Relaxed surfaces of ZnSnMgSe4 (I-4)

Miller indices refer to the conventional cell with roughly a = 5.7 Å, c = 11.4 Å. A slab's termination, or an adsorbate's site, needn't be the most stable one. Unless it was free, the lattice is the bulk crystal's, which may come from another functional.

A (110) slab (8 Mg, 32 Se, 8 Sn and 8 Zn atoms), relaxed in r2SCAN+rVV10:
56
Lattice="7.9389 0 0 0 11.6779 0 0 0 30.2949" pbc="T T F"
Se 7.1 10.13 7.341
Se 4.718 10.164 7.467
Se 2.019 1.575 8.602
Se 5.851 6.692 8.655
Sn 3.672 5.097 8.861
Se 1.879 7.176 8.914
Zn 4.018 0.293 8.966
Sn 7.896 0.261 9.036
Se 5.903 1.854 9.038
Zn 7.867 5.985 9.583
Mg 5.839 9.021 9.613
Mg 1.92 8.628 10.972
Se 3.909 10.303 10.953
Se 7.782 10.252 11.062
Mg 5.865 3.019 11.325
Se 0.182 4.257 11.253
Se 3.726 4.295 11.406
Se 1.895 1.424 12.924
Se 5.941 7.432 12.988
Zn 3.961 5.932 13.111
Sn 0.039 5.877 13.203
Sn 3.947 11.607 13.181
Zn 7.891 11.609 13.177
Se 2.02 7.479 13.286
Se 5.979 1.44 13.356
Se 4.13 4.33 15.045
Mg 1.993 2.9 15.056
Se 0.171 10.128 15.113
Se 7.768 4.289 15.182
Mg 5.946 8.739 15.239
Se 3.809 10.169 15.25
Se 1.96 7.279 16.938
Se 5.919 1.64 17.009
Sn 7.9 0.039 17.091
Zn 0.047 5.77 17.118
Sn 3.992 5.768 17.114
Zn 3.978 0.093 17.184
Se 1.998 1.593 17.307
Se 6.044 7.263 17.371
Se 4.213 10.134 18.889
Mg 2.074 8.858 18.97
Se 7.757 10.096 19.042
Se 0.157 4.413 19.232
Mg 6.019 2.789 19.323
Se 4.03 4.464 19.342
Zn 0.072 0.146 20.712
Mg 2.1 3.182 20.682
Sn 0.043 6.1 21.259
Zn 3.921 6.132 21.328
Se 2.036 7.693 21.257
Se 6.06 1.337 21.381
Sn 4.267 10.936 21.434
Se 2.088 0.853 21.64
Se 5.92 7.414 21.693
Se 3.221 4.325 22.828
Se 0.839 4.291 22.954

A (110) slab (12 Mg, 48 Se, 12 Sn and 12 Zn atoms), relaxed in r2SCAN+rVV10 with the first 26 atoms held:
84
Lattice="7.9389 0 0 0 11.6779 0 0 0 38.2339" pbc="T T F"
Se 7.768 4.313 15.196
Se 3.799 10.152 15.196
Se 5.906 1.525 16.961
Se 1.936 7.364 16.961
Sn 0 0 17.132
Zn 3.969 0 17.132
Zn 0 5.839 17.132
Sn 3.969 5.839 17.132
Se 2.033 1.525 17.303
Se 6.003 7.364 17.303
Mg 5.954 2.919 19.117
Se 0.171 4.313 19.068
Mg 1.985 8.758 19.117
Se 4.14 10.152 19.068
Se 3.799 4.313 19.165
Se 7.768 10.152 19.165
Se 1.936 1.525 20.931
Se 5.906 7.364 20.931
Zn 0 0 21.102
Sn 3.969 0 21.102
Sn 0 5.839 21.102
Zn 3.969 5.839 21.102
Se 6.003 1.525 21.273
Se 2.033 7.364 21.273
Se 4.14 4.313 23.038
Se 0.171 10.152 23.038
Se 7.124 10.123 7.357
Se 4.743 10.149 7.501
Se 2.041 1.572 8.62
Se 5.89 6.695 8.649
Sn 3.7 5.113 8.852
Se 1.917 7.204 8.93
Zn 4.04 0.291 8.982
Sn 7.917 0.257 9.048
Se 5.926 1.853 9.026
Zn 7.908 6.001 9.583
Mg 5.862 9.01 9.643
Mg 1.939 8.645 10.996
Se 3.931 10.32 10.984
Se 7.799 10.265 11.087
Se 0.219 4.255 11.237
Mg 5.896 3.035 11.3
Se 3.748 4.289 11.39
Se 1.894 1.463 12.937
Se 5.956 7.409 12.913
Zn 3.969 5.914 13.108
Sn 0.056 5.864 13.194
Zn 7.91 11.622 13.209
Sn 3.959 11.673 13.178
Se 2.034 7.468 13.294
Se 6.005 1.475 13.35
Mg 1.999 2.909 15.1
Se 4.12 4.373 15.075
Mg 5.947 8.743 15.129
Se 0.177 10.112 15.123
Mg 1.992 2.904 23.105
Se 7.762 4.273 23.111
Mg 5.94 8.748 23.134
Se 3.819 10.212 23.159
Se 5.905 1.629 24.94
Se 1.933 7.314 24.884
Sn 7.883 0.025 25.04
Zn 0.028 5.783 25.024
Zn 3.97 0.075 25.126
Sn 3.98 5.834 25.056
Se 1.983 1.57 25.32
Se 6.045 7.302 25.296
Se 4.191 10.128 26.844
Mg 2.042 8.874 26.934
Se 7.72 10.093 26.997
Se 0.14 4.426 27.147
Mg 6 2.806 27.238
Se 4.008 4.481 27.25
Mg 2.077 3.171 28.591
Zn 0.031 0.162 28.65
Sn 0.022 6.096 29.186
Se 2.013 7.692 29.208
Se 6.022 1.365 29.304
Zn 3.899 6.13 29.252
Sn 4.239 10.952 29.382
Se 2.049 0.856 29.585
Se 5.897 7.411 29.614
Se 3.196 4.31 30.733
Se 0.814 4.284 30.877
